Relaxed point defects in Bi3In5Se12 (Ia-3d)

Each is one defect in a periodic cell, named by the atoms that it adds and removes. Nearby atoms may have rearranged, and its site needn't be the most stable one. Unless it was free, the lattice is the bulk crystal's, which may come from another functional.

In in place of one Se atom (Bi12In21Se47, charge +2, atomic moments summing to 0.6 μB), relaxed in r2SCAN+rVV10:
80
Lattice="8.2355 8.2355 -8.2355 8.2355 8.2355 8.2355 8.2355 -8.2355 -8.2355" pbc="T T T"
Se 16.163 1.074 -14.165
In 14.477 0.083 -12.534
In 12.467 4.055 -12.261
Se 18.108 2.948 -11.867
Se 12.832 1.582 -11.29
In 16.539 4.007 -10.135
Se 11.238 4.405 -9.872
Se 10.773 -0.315 -9.288
Se 9.368 -5.711 -8.709
In 15.912 -0.384 -8.669
Se 15.553 2.253 -8.459
Se 17.52 5.703 -8.455
In 12.384 6.084 -8.338
In 12.298 -2.023 -8.163
In 8.33 -0.165 -8.212
Bi 12.085 2.07 -8.062
Bi 20.836 6.28 -8.02
Se 9.205 2.425 -7.786
Se 10.765 7.835 -7.383
Se 18.999 8.633 -7.216
Se 13.928 -0.403 -6.991
In 17.72 1.894 -6.657
Se 11.264 -3.746 -6.594
Se 19.83 3.693 -6.629
Se 13.393 4.493 -6.613
Bi 8.333 -4.074 -6.28
In 8.213 4.165 -6.161
Bi 16.29 4.621 -5.919
Se 8.638 -1.164 -5.709
Se 16.055 7.519 -5.7
Se 12.735 9.856 -5.317
Se 21.018 6.61 -5.2
Se 11.963 1.648 -5.071
Se 9.982 5.16 -4.619
Se 18.124 11.328 -4.6
Se 6.644 3.052 -4.471
Bi 10.362 8.156 -4.541
Bi 18.541 8.481 -4.295
In 10.329 -0.077 -4.155
In 4.159 4.091 -4.067
In 12.29 12.232 -4.114
In 12.471 4.196 -4.021
In 14.285 8.327 -3.989
Bi 6.151 -0.16 -3.948
Bi 14.146 -0.171 -3.799
Se 14.936 2.989 -3.795
Se 18.172 5.305 -3.768
Se 6.661 -3.1 -3.579
Se 3.681 1.618 -3.099
Se 11.901 -1.726 -2.954
Se 12.613 6.732 -2.929
Se 7.924 7.028 -2.817
Se 8.654 0.976 -2.526
Se 16.116 9.257 -2.45
In 16.553 4.149 -2.15
Bi 16.337 12.137 -2.167
Bi 8.337 3.931 -2.126
Se 13.484 11.919 -1.681
Se 11.269 3.807 -1.617
Se 5.172 4.61 -1.605
Se 5.735 -0.377 -1.062
Se 13.959 0.486 -0.989
Se 10.662 8.731 -0.477
Se 15.449 5.668 -0.427
Bi 4.092 2.165 -0.219
In 8.264 -0.047 -0.078
In 12.71 10.237 0.009
In 12.301 2.217 0.065
Se 7.216 2.468 0.247
Se 15.49 14.006 0.296
Se 9.181 5.811 0.403
Bi 12.185 6.385 0.46
Se 14.116 8.497 1.171
Se 13.45 3.801 1.716
In 8.156 4.076 1.994
Se 11.845 6.63 3.26
Se 6.544 5.043 3.731
In 10.021 8.517 3.841
Se 8.566 7.245 5.565
In 8.318 8.262 8.041

In in place of one Bi atom (Bi11In21Se48, charge -2), relaxed in r2SCAN+rVV10:
80
Lattice="8.2355 8.2355 -8.2355 8.2355 8.2355 8.2355 8.2355 -8.2355 -8.2355" pbc="T T T"
Se 15.887 1.123 -14.118
In 14.443 -0.004 -12.359
Se 18.08 3.123 -11.981
Se 12.749 1.649 -11.328
In 16.499 4.199 -10.316
Se 11.278 4.484 -9.885
Se 10.762 -0.389 -9.315
Se 15.445 2.513 -8.654
Se 9.303 -5.736 -8.636
Se 17.55 5.774 -8.6
In 12.399 -2.057 -8.254
Bi 12.422 2.085 -8.288
In 12.332 6.201 -8.31
In 8.28 -0.03 -8.224
Bi 20.647 6.159 -8.198
Se 9.315 2.46 -7.874
Se 14.003 -0.378 -7.168
Se 10.746 7.862 -7.239
Se 18.996 8.628 -7.164
Se 11.297 -3.706 -6.628
Se 19.514 3.746 -6.592
Se 13.388 4.539 -6.629
In 8.261 4.044 -6.167
Bi 16.416 4.157 -6.177
Bi 8.229 -4.195 -6.144
Se 16.073 7.204 -5.759
Se 8.662 -1.074 -5.727
Se 16.848 1.082 -5.739
Se 11.992 1.629 -5.189
Se 20.977 6.588 -5.153
Se 12.88 9.962 -5.248
Se 6.575 3.054 -4.51
Se 9.842 5.115 -4.496
Se 18.067 11.28 -4.513
In 12.326 -4.112 -4.129
Bi 6.199 -0.014 -4.127
In 10.327 0.001 -4.116
Bi 14.418 0.001 -4.117
In 12.326 4.109 -4.112
In 20.548 4.099 -4.096
In 10.241 8.237 -4.121
In 14.369 8.237 -4.122
Bi 18.52 8.235 -4.12
Se 6.574 -3.047 -3.735
Se 14.835 3.052 -3.734
Se 18.066 5.186 -3.727
Se 3.721 1.61 -3.054
Se 11.995 -1.629 -3.049
Se 12.898 6.497 -2.992
Se 8.658 1.071 -2.509
Se 16.072 9.268 -2.481
Se 7.647 7.106 -2.361
Bi 8.208 4.193 -2.123
Bi 16.405 12.3 -2.06
In 16.441 4.126 -2.046
Se 11.293 3.711 -1.612
Se 5.144 4.453 -1.625
Se 13.384 11.925 -1.611
Se 5.79 -0.388 -1.074
Se 14 0.381 -1.072
Se 10.748 8.602 -1.007
Se 15.447 5.74 -0.336
Bi 12.367 6.187 -0.078
In 0.041 -0.008 -0.022
In 8.276 0.032 -0.012
In 12.396 2.064 0.012
In 8.279 8.24 0.017
Bi 4.147 2.034 0.07
In 12.332 10.26 0.072
Se 7.206 2.498 0.333
Se 9.301 5.738 0.4
Se 15.437 13.955 0.404
Se 14.03 8.62 1.075
Se 13.384 3.783 1.619
In 8.206 4.108 2.045
Se 11.951 6.625 3.052
Se 6.597 5.176 3.733
In 12.313 4.135 4.09
In 10.283 8.239 4.119
Se 8.611 7.158 5.734
